Relaxed point defects in Sn4ZrGa2O13 (P2/m)

Each is one defect in a periodic cell, named by the atoms that it adds and removes. Nearby atoms may have rearranged, and its site needn't be the most stable one. Unless it was free, the lattice is the bulk crystal's, which may come from another functional.

Zr in place of one O atom (Ga24O155Sn48Zr13, charge +2), loosely relaxed in r2SCAN:
240
Lattice="0 9.5423 0 -1.4825 0 10.5991 28.6238 0 0.1772" pbc="T T T"
O 6.975 0.016 0.046
O 6.975 3.164 0.047
O 6.929 6.361 0.043
Sn 28.611 1.59 0.208
O 21.677 3.181 0.193
Sn 28.614 4.772 0.207
O 21.681 6.361 0.192
Sn 28.614 7.951 0.207
O 21.676 9.54 0.193
Ga 9.782 1.594 0.607
O 26.604 1.59 0.621
O 26.605 4.771 0.621
O 26.605 7.953 0.621
O 12.544 4.8 0.745
O 12.545 7.921 0.742
Sn 25.329 0 0.843
O 12.584 1.592 0.766
Sn 25.329 3.181 0.843
Sn 25.33 6.361 0.843
O 24.025 1.59 1.056
O 24.027 4.77 1.055
O 24.027 7.952 1.055
O 0.231 -0.001 1.323
O 0.231 3.181 1.322
O 0.23 6.361 1.323
O 3.612 3.182 1.424
O 3.623 6.362 1.423
O 17.696 6.36 1.448
O 3.613 9.541 1.425
O 15.024 0.024 1.543
Zr 16.446 1.589 1.511
Sn 22.038 1.59 1.462
O 15.024 3.154 1.545
O 17.716 3.204 1.453
Zr 16.355 4.787 1.516
Sn 22.042 4.772 1.464
Zr 16.356 7.933 1.516
Sn 22.042 7.95 1.464
O 17.716 9.517 1.453
O 14.973 6.359 1.573
Zr 13.06 3.235 1.89
O 8.501 4.76 1.913
O 8.5 7.961 1.911
Zr 13.061 9.487 1.883
O 20.031 1.589 2.009
O 20.041 4.778 2.017
O 20.041 7.943 2.017
Sn 7.138 0.003 2.129
O 8.508 1.59 2.066
Sn 7.139 3.177 2.13
Sn 7.141 6.36 2.084
Zr 12.95 6.362 2.065
O 5.866 4.767 2.243
O 5.866 7.954 2.245
O 5.855 1.59 2.251
Ga 19.263 3.187 2.508
Ga 19.239 6.36 2.506
Ga 19.263 9.533 2.508
O 10.931 3.224 2.583
O 10.894 6.36 2.59
O 10.931 9.495 2.578
Sn 3.846 1.59 2.711
Sn 3.854 4.772 2.713
Sn 3.854 7.951 2.714
O 22.21 0 2.765
O 22.21 3.18 2.765
O 22.231 6.361 2.763
O 25.63 0 2.879
O 25.63 3.181 2.879
O 25.632 6.361 2.879
Ga 9.994 4.792 2.986
Ga 9.993 7.927 2.984
O 1.852 1.591 3.132
O 1.855 4.772 3.129
O 1.855 7.952 3.13
O 13.26 4.733 3.312
O 13.262 7.991 3.31
Sn 0.554 -0.001 3.36
O 13.061 1.588 3.351
Sn 0.554 3.181 3.36
Sn 0.556 6.362 3.36
O 16.537 1.59 3.534
O 16.543 4.77 3.526
O 16.543 7.952 3.526
Zr 10.972 1.584 3.718
O 27.896 1.59 3.781
O 27.896 4.771 3.782
O 27.896 7.951 3.782
O 4.183 0.001 3.993
O 4.184 3.18 3.992
O 4.184 6.361 3.995
O 7.569 0 4.115
O 7.569 3.178 4.116
O 7.558 6.36 4.073
Sn 25.862 1.59 4.176
Sn 25.862 4.771 4.177
Sn 25.862 7.952 4.177
O 18.811 0.001 4.301
O 18.811 3.178 4.301
O 18.799 6.36 4.302
O 23.829 1.59 4.568
O 23.83 4.77 4.571
O 23.83 7.953 4.571
Ga 16.801 3.189 4.693
Ga 16.762 6.36 4.7
Ga 16.801 9.533 4.693
Sn 22.532 0 4.823
Sn 22.532 3.18 4.822
O 9.743 4.782 4.83
Sn 22.534 6.361 4.821
O 9.741 7.935 4.827
O 21.213 1.59 4.998
O 21.214 4.772 4.996
O 21.214 7.95 4.996
Ga 7.685 1.589 5.226
O 14.886 3.199 5.191
Ga 7.719 4.788 5.222
O 14.876 6.362 5.212
Ga 7.718 7.933 5.221
O 14.887 9.525 5.192
Sn 13.545 4.769 5.349
Sn 13.546 7.955 5.347
O 0.992 0 5.38
O 12.122 0.13 5.352
Sn 13.678 1.591 5.426
O 12.121 3.053 5.355
O 0.992 3.18 5.38
O 0.991 6.362 5.381
O 12.219 6.363 5.446
O 26.133 0 5.459
O 26.133 3.181 5.459
O 26.132 6.361 5.459
Ga 19.388 1.59 5.594
Ga 19.388 4.775 5.587
Ga 19.388 7.947 5.587
O 5.904 4.773 5.846
O 5.903 7.95 5.845
O 5.891 1.59 5.852
O 17.345 1.59 5.931
O 17.354 4.767 5.922
O 17.354 7.955 5.922
Sn 4.574 3.185 6.012
Sn 4.579 6.361 6.02
Ga 10.357 6.365 6.025
Sn 4.573 9.538 6.012
Ga 10.301 3.218 6.176
Ga 10.295 9.515 6.169
O 3.287 1.59 6.278
O 3.285 4.771 6.27
O 3.285 7.951 6.271
O 8.312 3.181 6.511
O 8.336 6.361 6.511
O 8.307 9.54 6.511
Sn 1.246 1.59 6.663
O 19.523 3.182 6.744
Sn 1.247 4.771 6.662
O 19.524 6.361 6.744
Sn 1.247 7.952 6.663
O 19.523 9.54 6.744
O 22.94 0 6.843
O 22.94 3.18 6.843
O 22.941 6.361 6.843
O -0.779 1.591 7.063
O -0.778 4.772 7.063
O -0.779 7.952 7.063
O 10.673 4.791 7.188
O 10.67 7.941 7.185
O 10.592 1.594 7.25
O 13.875 1.589 7.432
O 13.833 4.729 7.384
O 13.832 7.994 7.383
Sn 26.555 0 7.479
Sn 26.555 3.181 7.479
Sn 26.555 6.361 7.479
O 25.262 1.59 7.717
O 25.262 4.771 7.716
O 25.262 7.952 7.715
Ga 17.142 1.589 7.785
Ga 17.157 4.763 7.772
Ga 17.157 7.959 7.771
O 1.499 0 7.959
O 1.499 3.181 7.959
O 1.5 6.361 7.959
Sn 23.255 1.59 8.126
O 4.933 3.183 8.07
Sn 23.255 4.771 8.126
O 4.894 6.361 8.078
O 16.261 6.361 8.122
Sn 23.255 7.952 8.126
O 4.934 9.54 8.07
O 16.249 3.183 8.151
O 16.249 9.539 8.151
Ga 7.877 3.205 8.307
Ga 7.935 6.361 8.328
Ga 7.875 9.517 8.307
O 21.247 1.59 8.59
O 21.248 4.771 8.589
O 21.248 7.952 8.589
Sn 19.964 -0.001 8.737
Sn 19.964 3.18 8.737
Zr 14.236 6.361 8.662
Sn 19.965 6.361 8.737
O 7.109 1.59 8.824
Zr 14.224 3.185 8.758
O 7.104 4.788 8.83
O 7.104 7.933 8.831
Zr 14.224 9.537 8.758
O 18.609 1.589 8.904
O 18.611 4.771 8.906
O 18.611 7.951 8.906
Zr 10.814 1.591 9.244
O 9.498 3.246 9.227
Zr 10.892 4.784 9.206
O 12.221 6.363 9.177
Zr 10.892 7.94 9.202
O 9.497 9.48 9.227
O 12.19 0.026 9.258
O 12.191 3.156 9.255
O 9.523 6.362 9.286
O 23.508 0 9.413
Sn 5.064 1.59 9.359
O 23.508 3.181 9.413
Sn 5.093 4.771 9.373
O 23.508 6.361 9.413
Sn 5.093 7.951 9.373
O 26.903 -0.001 9.514
O 26.903 3.181 9.514
O 26.899 6.361 9.514
O 3.095 1.591 9.788
O 3.109 4.763 9.79
O 3.109 7.961 9.79
O 14.653 1.59 9.993
Sn 1.784 3.183 9.995
O 14.613 4.795 9.971
Sn 1.803 6.362 9.991
O 14.614 7.926 9.971
Sn 1.784 9.54 9.995
O 0.519 1.59 10.217
O 0.523 4.777 10.215
O 0.523 7.946 10.215

Zr in place of one O atom (Ga24O155Sn48Zr13, charge +4), loosely relaxed in r2SCAN:
240
Lattice="0 9.5423 0 -1.4825 0 10.5991 28.6238 0 0.1772" pbc="T T T"
O 21.693 3.181 0.178
O 21.694 6.361 0.177
O 21.693 9.54 0.178
Zr 10.238 1.592 0.331
O 26.621 1.591 0.596
O 26.622 4.771 0.596
O 26.622 7.953 0.596
Sn 25.337 0 0.821
Sn 25.337 3.181 0.821
O 12.449 4.758 0.829
Sn 25.34 6.361 0.82
O 12.45 7.967 0.83
O 24.033 1.59 1.047
O 24.035 4.771 1.047
O 24.035 7.951 1.047
O 0.266 0 1.281
O 0.266 3.182 1.281
O 0.261 6.362 1.283
O 3.691 0.002 1.361
O 3.691 3.18 1.361
O 3.67 6.362 1.36
Sn 22.04 1.59 1.451
O 17.629 3.194 1.499
Sn 22.043 4.772 1.452
O 17.614 6.361 1.51
Sn 22.043 7.95 1.452
O 17.628 9.528 1.499
O 14.884 0.027 1.574
Zr 16.346 1.59 1.564
O 14.885 3.152 1.572
Zr 16.295 4.778 1.578
O 14.882 6.36 1.622
Zr 16.293 7.944 1.579
O 8.582 1.592 1.722
O 8.499 4.749 1.828
O 8.498 7.976 1.828
O 20.004 1.589 1.977
Sn 7.097 3.21 2.037
O 20.008 4.774 1.975
Sn 7.167 6.362 2.013
O 20.008 7.947 1.975
Sn 7.097 9.514 2.037
Zr 12.974 3.223 2.115
Zr 12.885 6.362 2.057
Zr 12.973 9.501 2.117
O 5.907 1.591 2.203
O 5.877 4.794 2.221
O 5.877 7.93 2.221
O 10.725 0.14 2.27
O 10.726 3.041 2.267
Ga 19.238 3.184 2.49
Ga 19.23 6.36 2.487
Ga 19.237 9.536 2.49
O 10.813 6.362 2.581
Sn 3.847 1.591 2.655
Sn 3.846 4.775 2.657
Sn 3.846 7.949 2.657
O 22.187 -0.001 2.753
O 22.186 3.181 2.753
O 22.191 6.361 2.753
O 25.647 0 2.857
O 25.647 3.181 2.856
Ga 9.981 4.739 2.924
O 25.647 6.362 2.856
Ga 9.98 7.984 2.924
O 1.869 1.591 3.076
O 1.867 4.769 3.075
O 1.867 7.955 3.075
Ga 9.862 1.591 3.156
Sn 0.555 0.001 3.318
Sn 0.555 3.181 3.318
Sn 0.557 6.362 3.319
O 13.042 1.592 3.354
O 13.061 4.748 3.411
O 13.062 7.975 3.411
O 16.468 1.59 3.563
O 16.45 4.759 3.574
O 16.451 7.963 3.575
O 27.912 1.59 3.759
O 27.913 4.772 3.76
O 27.913 7.952 3.76
O 4.23 0.004 3.927
O 4.23 3.178 3.927
O 4.197 6.362 3.938
O 7.734 0.06 3.971
O 7.734 3.122 3.971
O 7.672 6.362 3.997
Sn 25.864 1.59 4.152
Sn 25.865 4.771 4.152
Sn 25.864 7.952 4.152
O 18.773 3.182 4.288
O 18.762 6.361 4.284
O 18.773 9.539 4.288
O 23.829 1.59 4.541
O 23.828 4.772 4.541
O 23.828 7.951 4.541
Ga 16.753 0.004 4.727
Ga 16.753 3.175 4.727
Ga 16.749 6.361 4.724
Sn 22.535 3.181 4.806
O 9.805 4.72 4.799
Sn 22.531 6.361 4.807
O 9.805 8.004 4.799
Sn 22.534 9.541 4.806
O 9.816 1.591 4.933
O 21.211 1.59 4.988
O 21.205 4.77 4.99
O 21.205 7.952 4.99
Ga 7.774 4.777 5.144
Ga 7.774 7.948 5.144
Ga 7.725 1.591 5.22
O 14.826 6.361 5.211
O 1.063 -0.001 5.327
O 14.832 0.019 5.252
O 1.063 3.182 5.327
O 14.832 3.162 5.252
O 1.065 6.362 5.328
O 26.154 0 5.43
O 26.153 3.181 5.429
O 26.154 6.362 5.429
Sn 13.514 1.59 5.454
Sn 13.54 4.77 5.458
Sn 13.54 7.953 5.459
Ga 19.392 1.59 5.567
O 12.191 3.185 5.595
Ga 19.381 4.77 5.571
Ga 19.381 7.953 5.571
O 12.191 9.538 5.593
O 5.969 4.76 5.729
O 12.189 6.361 5.651
O 5.968 7.965 5.73
O 5.935 1.591 5.755
Sn 4.613 0 5.945
O 17.332 1.59 5.922
Sn 4.614 3.183 5.945
O 17.321 4.773 5.932
Sn 4.636 6.362 5.937
O 17.321 7.95 5.932
Ga 10.348 3.214 6.081
Ga 10.347 6.362 6.11
Ga 10.348 9.51 6.081
O 3.35 1.591 6.261
O 3.364 4.771 6.262
O 3.364 7.953 6.262
O 8.311 0.029 6.474
O 8.311 3.153 6.473
O 8.367 6.363 6.457
Sn 1.276 1.591 6.611
Sn 1.283 4.772 6.612
Sn 1.283 7.953 6.613
O 19.492 0.003 6.737
O 19.492 3.177 6.738
O 19.491 6.361 6.734
O 22.962 0 6.82
O 22.962 3.181 6.82
O 22.962 6.361 6.82
O -0.74 1.591 7.021
O -0.737 4.772 7.022
O -0.736 7.952 7.022
O 10.512 1.591 7.271
O 10.469 4.719 7.323
O 10.469 8.005 7.323
Sn 26.584 0 7.444
Sn 26.584 3.181 7.443
Sn 26.585 6.362 7.443
O 13.687 1.589 7.543
O 13.895 4.769 7.474
O 13.895 7.953 7.474
O 25.297 1.59 7.696
O 25.298 4.772 7.694
O 25.297 7.951 7.694
Ga 17.239 1.59 7.768
Ga 17.199 4.787 7.782
Ga 17.199 7.935 7.782
O 1.566 0.001 7.902
O 1.566 3.181 7.902
O 1.573 6.362 7.901
O 5.128 0.028 7.997
O 5.129 3.155 7.997
O 5.07 6.363 7.983
Sn 23.286 1.59 8.101
Sn 23.286 4.771 8.101
Sn 23.286 7.952 8.101
O 16.302 0.009 8.152
O 16.302 3.171 8.152
O 16.266 6.361 8.18
Ga 7.95 3.197 8.266
Ga 7.961 6.363 8.283
Ga 7.953 9.528 8.267
O 21.273 1.59 8.556
O 21.271 4.772 8.555
O 21.271 7.95 8.555
Sn 20.003 3.182 8.723
Sn 19.999 6.361 8.722
Sn 20.003 9.54 8.723
Zr 14.348 3.2 8.767
O 7.203 4.768 8.829
Zr 14.264 6.361 8.769
O 7.203 7.958 8.829
Zr 14.348 9.522 8.768
O 18.65 1.59 8.924
O 18.64 4.771 8.911
O 18.64 7.95 8.911
O 7.308 1.591 9.08
Zr 11.254 1.591 9.055
Sn 5.089 1.591 9.32
O 12.247 3.279 9.314
Sn 5.136 4.773 9.29
Zr 10.84 4.798 9.322
O 12.152 6.361 9.264
Zr 10.84 7.925 9.323
Sn 5.136 7.952 9.29
O 12.247 9.445 9.315
O 23.524 0 9.39
O 23.524 3.181 9.389
O 9.478 6.362 9.377
O 23.524 6.361 9.389
O 26.945 -0.001 9.477
O 26.945 3.182 9.477
O 26.942 6.362 9.477
O 9.458 0.167 9.552
O 9.454 3.016 9.55
O 3.134 1.592 9.717
O 3.161 4.761 9.705
O 3.161 7.964 9.705
Sn 1.805 3.185 9.936
Sn 1.834 6.362 9.932
Sn 1.805 9.539 9.936
O 14.62 1.59 10.025
O 14.618 4.776 10.039
O 14.617 7.946 10.039
O 0.555 1.591 10.182
O 0.563 4.779 10.178
O 0.563 7.945 10.178
O 5.505 0.006 10.584
Sn -1.481 1.591 10.591
O 5.505 3.177 10.584
Sn -1.477 4.773 10.591
O 5.482 6.363 10.567
Sn -1.477 7.951 10.591

Zr in place of one O atom (Ga24O155Sn48Zr13, charge +6), loosely relaxed in r2SCAN:
240
Lattice="0 9.5423 0 -1.4825 0 10.5991 28.6238 0 0.1772" pbc="T T T"
O 21.682 3.181 0.217
O 21.681 6.361 0.217
O 21.682 9.54 0.217
O 26.618 1.591 0.613
O 26.622 4.77 0.612
O 26.622 7.954 0.612
Sn 25.323 -0.001 0.828
Sn 25.323 3.182 0.828
Sn 25.328 6.362 0.827
O 12.529 4.669 0.903
O 12.526 8.054 0.898
O 24.035 1.59 1.059
O 24.035 4.773 1.06
O 24.035 7.95 1.06
O 0.315 3.184 1.25
O 0.315 9.54 1.249
O 3.68 3.194 1.292
O 0.304 6.362 1.257
O 3.674 6.363 1.312
O 3.679 9.53 1.292
Sn 22.044 1.59 1.482
O 17.664 3.185 1.549
Sn 22.045 4.771 1.483
Sn 22.045 7.951 1.483
O 17.665 9.536 1.549
O 14.915 0.027 1.636
Zr 16.376 1.589 1.632
O 14.914 3.149 1.637
Zr 16.363 4.776 1.647
O 14.955 6.36 1.6
O 17.664 6.36 1.571
Zr 16.364 7.945 1.647
O 8.712 1.593 1.664
O 8.54 4.762 1.852
Zr 12.975 6.365 1.931
O 8.539 7.964 1.853
O 5.939 1.591 2.014
O 20.026 1.589 2.035
Sn 7.15 3.212 1.98
O 20.028 4.771 2.039
Sn 7.191 6.362 2.014
O 20.028 7.95 2.039
Sn 7.149 9.512 1.98
O 5.891 4.785 2.066
O 5.891 7.939 2.066
O 10.908 0.041 2.426
O 10.909 3.144 2.43
Zr 13.091 3.342 2.403
Zr 13.09 9.378 2.398
Sn 3.856 1.591 2.529
O 10.889 6.364 2.534
Ga 19.27 3.18 2.556
Sn 3.87 4.784 2.59
Ga 19.276 6.36 2.567
Sn 3.87 7.94 2.592
Ga 19.27 9.54 2.556
O 22.22 -0.001 2.778
O 22.22 3.18 2.778
O 22.216 6.361 2.78
O 25.668 0.001 2.858
O 25.668 3.181 2.858
Ga 10.069 4.762 2.91
O 25.669 6.362 2.858
Ga 10.069 7.966 2.91
Ga 10.113 1.592 3.027
O 1.913 1.592 3.066
O 1.916 4.773 3.078
O 1.917 7.952 3.079
Sn 0.57 0 3.282
Sn 0.57 3.182 3.282
Sn 0.569 6.362 3.286
O 13.05 1.588 3.407
O 13.227 4.925 3.496
O 13.226 7.801 3.497
O 16.469 1.589 3.627
O 16.442 4.76 3.641
O 16.444 7.96 3.641
O 27.942 1.591 3.737
O 27.941 4.77 3.736
O 27.941 7.954 3.736
O 4.32 0.024 3.818
O 4.318 3.159 3.817
O 7.584 0.027 3.921
O 7.588 3.155 3.919
O 4.34 6.36 3.903
O 7.524 6.361 4.012
Sn 25.872 1.591 4.148
Sn 25.872 4.772 4.147
Sn 25.872 7.952 4.147
O 18.781 3.181 4.344
O 18.77 6.36 4.348
O 18.781 9.539 4.345
O 23.852 1.591 4.571
O 23.851 4.773 4.57
O 23.851 7.951 4.57
Ga 16.778 0.006 4.794
Sn 22.547 -0.001 4.827
O 9.759 1.588 4.793
Ga 16.778 3.172 4.793
Sn 22.547 3.181 4.827
O 9.784 4.751 4.776
Ga 16.774 6.36 4.802
Sn 22.544 6.361 4.829
O 9.781 7.975 4.774
Ga 7.768 1.591 5.042
O 21.226 1.59 5.01
O 21.221 4.77 5.013
O 21.22 7.952 5.013
Ga 7.804 4.775 5.069
Ga 7.801 7.948 5.072
O 1.083 0.002 5.296
O 14.812 0.026 5.295
O 1.086 3.181 5.296
O 14.811 3.154 5.292
O 1.067 6.363 5.3
O 26.198 0.001 5.419
O 26.198 3.181 5.419
O 14.882 6.361 5.392
O 26.201 6.362 5.418
Sn 13.498 1.589 5.545
O 12.178 3.215 5.532
O 12.179 9.507 5.534
Ga 19.418 1.59 5.625
Sn 13.576 4.794 5.559
Ga 19.408 4.768 5.634
Sn 13.577 7.929 5.559
Ga 19.408 7.954 5.634
O 12.191 6.361 5.72
Sn 4.528 0.004 5.812
Sn 4.52 3.176 5.809
O 5.984 1.597 5.861
O 6.022 4.672 5.887
Sn 4.644 6.363 5.941
O 6.016 8.041 5.876
O 17.331 1.59 5.982
Ga 10.334 3.241 6.038
O 17.327 4.766 5.995
O 17.328 7.956 5.996
Ga 10.334 9.482 6.035
O 3.332 1.588 6.205
O 3.356 4.776 6.176
Ga 10.359 6.361 6.168
O 3.356 7.95 6.177
O 8.292 0.021 6.319
O 8.296 3.159 6.317
O 8.37 6.361 6.441
Sn 1.213 1.591 6.577
Sn 1.243 4.775 6.574
Sn 1.244 7.95 6.575
O 19.518 0.005 6.779
O 22.959 0 6.843
O 19.517 3.174 6.778
O 22.958 3.182 6.843
O 19.513 6.361 6.778
O 22.956 6.362 6.843
O -0.757 1.592 7.035
O -0.742 4.77 7.034
O -0.741 7.955 7.034
O 10.503 1.59 7.131
O 10.458 8.023 7.349
Sn 26.546 3.185 7.438
O 10.457 4.7 7.351
Sn 26.559 6.362 7.435
Sn 26.547 9.539 7.438
O 13.533 1.589 7.626
Ga 7.036 3.3 7.587
O 13.842 4.767 7.567
O 13.841 7.954 7.567
Ga 7.056 9.438 7.61
O 25.282 1.591 7.695
O 25.283 4.775 7.689
O 25.283 7.949 7.689
Ga 17.217 1.589 7.825
Ga 17.166 4.786 7.84
Ga 17.166 7.935 7.84
O 1.608 0.002 7.852
O 5.13 0.024 7.94
O 1.609 3.18 7.852
O 5.118 3.158 7.942
O 1.617 6.362 7.855
O 4.955 6.362 7.995
Sn 23.262 1.591 8.12
Sn 23.262 4.772 8.12
Sn 23.262 7.951 8.119
O 16.256 0.014 8.189
O 16.256 3.164 8.189
Ga 7.985 6.36 8.267
O 16.225 6.36 8.255
O 21.264 1.59 8.604
O 21.261 4.773 8.602
O 21.261 7.949 8.602
O 7.181 1.596 8.658
O 7.141 4.753 8.721
O 7.143 7.971 8.723
Sn 19.991 3.182 8.768
Sn 19.983 6.361 8.769
Sn 19.991 9.54 8.769
Zr 11.233 1.591 8.899
Zr 14.323 3.202 8.858
O 18.622 4.768 8.944
Zr 14.229 6.361 8.861
O 18.622 7.953 8.944
Zr 14.322 9.519 8.858
O 18.636 1.589 8.962
Sn 4.995 1.591 9.318
O 12.208 3.259 9.343
Sn 5.124 4.811 9.333
Sn 5.125 7.914 9.331
O 12.207 9.466 9.345
O 23.534 -0.001 9.401
O 23.534 3.182 9.401
Zr 10.783 4.76 9.376
O 9.422 6.361 9.441
O 12.075 6.362 9.39
O 23.533 6.362 9.402
Zr 10.781 7.964 9.373
O 26.944 3.184 9.465
O 26.93 6.362 9.465
O 26.944 9.54 9.465
O 3.092 1.591 9.689
O 3.167 4.738 9.701
O 3.168 7.989 9.7
O 9.607 0.274 9.776
O 9.613 2.908 9.781
Sn 1.738 3.196 9.885
Sn 1.819 6.363 9.883
Sn 1.738 9.529 9.885
O 0.533 1.591 10.135
O 14.614 1.59 10.088
O 0.549 4.797 10.126
O 14.604 4.767 10.106
O 0.549 7.928 10.126
O 14.604 7.954 10.106
Zr 8.324 1.594 10.373
O 5.665 0.045 10.499
O 5.662 3.139 10.5
O 5.575 6.363 10.564
Sn 27.109 1.591 10.752
Sn 27.119 4.776 10.751
Sn 27.119 7.948 10.751

Zr in place of one O atom (Ga24O155Sn48Zr13, charge +3, atomic moments summing to 0.6 μB), loosely relaxed in r2SCAN:
240
Lattice="0 9.5423 0 -1.4825 0 10.5991 28.6238 0 0.1772" pbc="T T T"
O 6.997 0.02 0.048
O 6.997 3.161 0.049
O 6.954 6.361 0.043
Sn 28.61 1.59 0.211
O 21.682 3.182 0.19
Sn 28.613 4.772 0.21
O 21.686 6.361 0.188
Sn 28.613 7.95 0.21
O 21.682 9.54 0.19
Ga 9.766 1.593 0.585
O 26.604 1.59 0.619
O 26.605 4.77 0.619
O 26.605 7.952 0.619
O 12.566 1.591 0.726
Sn 25.33 -0.001 0.845
Sn 25.33 3.18 0.845
O 12.524 4.81 0.765
Sn 25.332 6.361 0.845
O 12.522 7.913 0.765
O 24.028 1.59 1.064
O 24.03 4.77 1.063
O 24.03 7.952 1.063
O 0.233 3.181 1.326
O 0.232 6.361 1.327
O 0.233 9.541 1.326
O 3.632 3.181 1.429
O 3.647 6.361 1.428
O 3.632 9.541 1.429
O 15.02 0.026 1.521
Zr 16.458 1.59 1.502
Sn 22.043 1.59 1.461
O 15.02 3.153 1.522
O 17.716 3.206 1.451
Zr 16.365 4.787 1.513
Sn 22.047 4.773 1.462
O 17.694 6.361 1.452
Zr 16.365 7.935 1.513
Sn 22.047 7.95 1.462
O 17.716 9.516 1.452
O 14.967 6.361 1.571
Zr 13.066 3.225 1.869
O 8.511 4.758 1.93
O 8.511 7.965 1.93
Zr 13.066 9.498 1.868
O 20.028 1.59 1.991
O 20.038 4.779 1.999
O 20.038 7.944 1.998
Sn 7.149 0.007 2.13
O 8.53 1.59 2.091
Sn 7.148 3.173 2.131
Sn 7.146 6.361 2.086
Zr 12.97 6.361 2.103
O 5.87 1.59 2.275
O 5.883 4.763 2.27
O 5.883 7.959 2.27
Ga 19.277 3.188 2.501
Ga 19.253 6.361 2.499
Ga 19.277 9.534 2.501
O 10.931 3.218 2.58
O 10.902 6.361 2.627
O 10.932 9.505 2.579
Sn 3.843 1.59 2.715
Sn 3.853 4.771 2.718
Sn 3.853 7.951 2.718
O 22.191 0 2.767
O 22.192 3.18 2.767
O 22.212 6.361 2.766
O 25.632 0 2.882
O 25.632 3.18 2.882
O 25.634 6.361 2.882
Ga 10.005 4.791 2.995
Ga 10.005 7.932 2.995
O 1.854 1.59 3.136
O 1.859 4.771 3.135
O 1.859 7.951 3.135
O 13.033 1.59 3.334
O 13.259 4.71 3.313
O 13.261 8.014 3.312
Sn 0.55 3.181 3.364
Sn 0.553 6.361 3.364
Sn 0.55 9.541 3.364
O 16.512 1.59 3.521
O 16.519 4.764 3.52
O 16.519 7.96 3.52
Zr 10.955 1.59 3.711
O 27.897 1.59 3.792
O 27.897 4.771 3.79
O 27.897 7.951 3.79
O 4.191 0.001 4
O 4.191 3.179 4
O 4.199 6.361 4
O 7.609 0.023 4.127
O 7.608 3.157 4.127
O 7.596 6.361 4.074
Sn 25.858 1.59 4.18
Sn 25.859 4.771 4.18
Sn 25.859 7.952 4.18
O 18.803 0.003 4.29
O 18.802 3.178 4.29
O 18.79 6.362 4.291
O 23.822 1.59 4.563
O 23.823 4.77 4.565
O 23.823 7.953 4.565
Ga 16.796 3.184 4.682
Ga 16.772 6.362 4.689
Ga 16.796 9.539 4.682
Sn 22.53 0 4.824
Sn 22.53 3.181 4.824
Sn 22.53 6.362 4.823
O 9.761 4.758 4.851
O 9.762 7.964 4.851
O 21.207 1.59 5.001
O 21.205 4.772 5
O 21.205 7.951 5
Ga 7.586 1.59 5.242
O 14.855 3.185 5.185
Ga 7.719 4.787 5.219
O 14.878 6.362 5.191
Ga 7.719 7.935 5.219
O 14.855 9.539 5.184
O 12.063 0.137 5.326
O 12.065 3.045 5.327
Sn 13.562 4.775 5.342
Sn 13.563 7.949 5.341
Sn 13.642 1.591 5.427
O 0.999 3.182 5.385
O 0.992 6.361 5.385
O 12.223 6.362 5.418
O 0.999 9.54 5.385
O 26.125 0 5.463
O 26.125 3.18 5.463
O 26.124 6.361 5.463
Ga 19.386 1.591 5.584
Ga 19.382 4.773 5.583
Ga 19.382 7.951 5.583
O 5.914 4.761 5.846
O 5.914 7.962 5.846
O 5.854 1.59 5.883
O 17.328 1.59 5.907
O 17.336 4.764 5.906
O 17.336 7.959 5.906
Sn 4.537 3.191 6.023
Sn 4.586 6.361 6.021
Ga 10.375 6.361 6.033
Sn 4.537 9.531 6.023
Ga 10.339 3.303 6.239
Ga 10.338 9.419 6.239
O 3.272 1.59 6.29
O 3.284 4.783 6.281
O 3.284 7.939 6.281
O 8.36 0.04 6.494
O 8.361 3.14 6.493
O 8.353 6.361 6.51
O 19.491 0.001 6.745
Sn 1.227 1.59 6.669
O 19.491 3.18 6.745
Sn 1.233 4.773 6.668
O 19.489 6.362 6.744
Sn 1.233 7.95 6.668
O 22.936 0 6.844
O 22.935 3.18 6.844
O 22.935 6.361 6.843
O -0.789 1.59 7.065
O -0.786 4.771 7.066
O -0.786 7.952 7.066
O 10.593 1.59 7.152
O 10.699 4.838 7.222
O 10.697 7.885 7.223
O 13.824 1.589 7.429
O 13.825 4.731 7.371
O 13.825 7.991 7.37
Sn 26.544 3.181 7.484
Sn 26.546 6.361 7.483
Sn 26.544 9.541 7.484
O 25.256 1.59 7.726
O 25.256 4.771 7.724
O 25.256 7.951 7.724
Ga 17.165 1.59 7.761
Ga 17.165 4.769 7.757
Ga 17.166 7.954 7.757
O 1.501 3.182 7.963
O 1.501 6.361 7.965
O 1.501 9.54 7.963
O 16.251 0 8.126
Sn 23.249 1.59 8.128
O 4.938 3.184 8.072
O 16.252 3.18 8.126
Sn 23.249 4.771 8.127
O 4.925 6.361 8.078
O 16.251 6.361 8.106
Sn 23.249 7.952 8.127
O 4.939 9.538 8.072
Ga 7.885 3.193 8.295
Ga 7.933 6.361 8.326
Ga 7.885 9.528 8.295
O 21.237 1.591 8.578
O 21.237 4.771 8.574
O 21.237 7.952 8.574
Sn 19.961 0 8.736
Zr 14.254 3.187 8.744
Sn 19.96 3.181 8.737
Zr 14.236 6.362 8.66
Sn 19.96 6.361 8.736
Zr 14.254 9.535 8.744
O 7.108 1.59 8.805
O 7.118 4.776 8.813
O 7.119 7.946 8.814
O 18.601 1.59 8.91
O 18.601 4.771 8.908
O 18.601 7.951 8.908
O 12.199 0.006 9.246
Zr 10.882 1.59 9.185
O 9.525 3.214 9.185
O 12.2 3.174 9.245
O 12.217 6.362 9.203
O 9.524 9.509 9.187
Zr 10.888 4.791 9.257
O 9.511 6.36 9.309
Zr 10.886 7.931 9.257
O 23.495 0 9.416
Sn 5.059 1.59 9.359
O 23.495 3.181 9.416
Sn 5.097 4.769 9.374
O 23.494 6.361 9.416
Sn 5.098 7.953 9.375
O 26.909 3.181 9.516
O 26.905 6.361 9.516
O 26.909 9.541 9.516
O 3.099 1.59 9.795
O 3.118 4.763 9.796
O 3.118 7.959 9.796
O 14.656 1.59 9.977
Sn 1.782 3.183 9.998
O 14.613 4.795 9.96
Sn 1.803 6.361 9.996
O 14.614 7.927 9.96
Sn 1.782 9.539 9.998
O 0.524 1.59 10.229
O 0.529 4.777 10.229
O 0.529 7.945 10.229
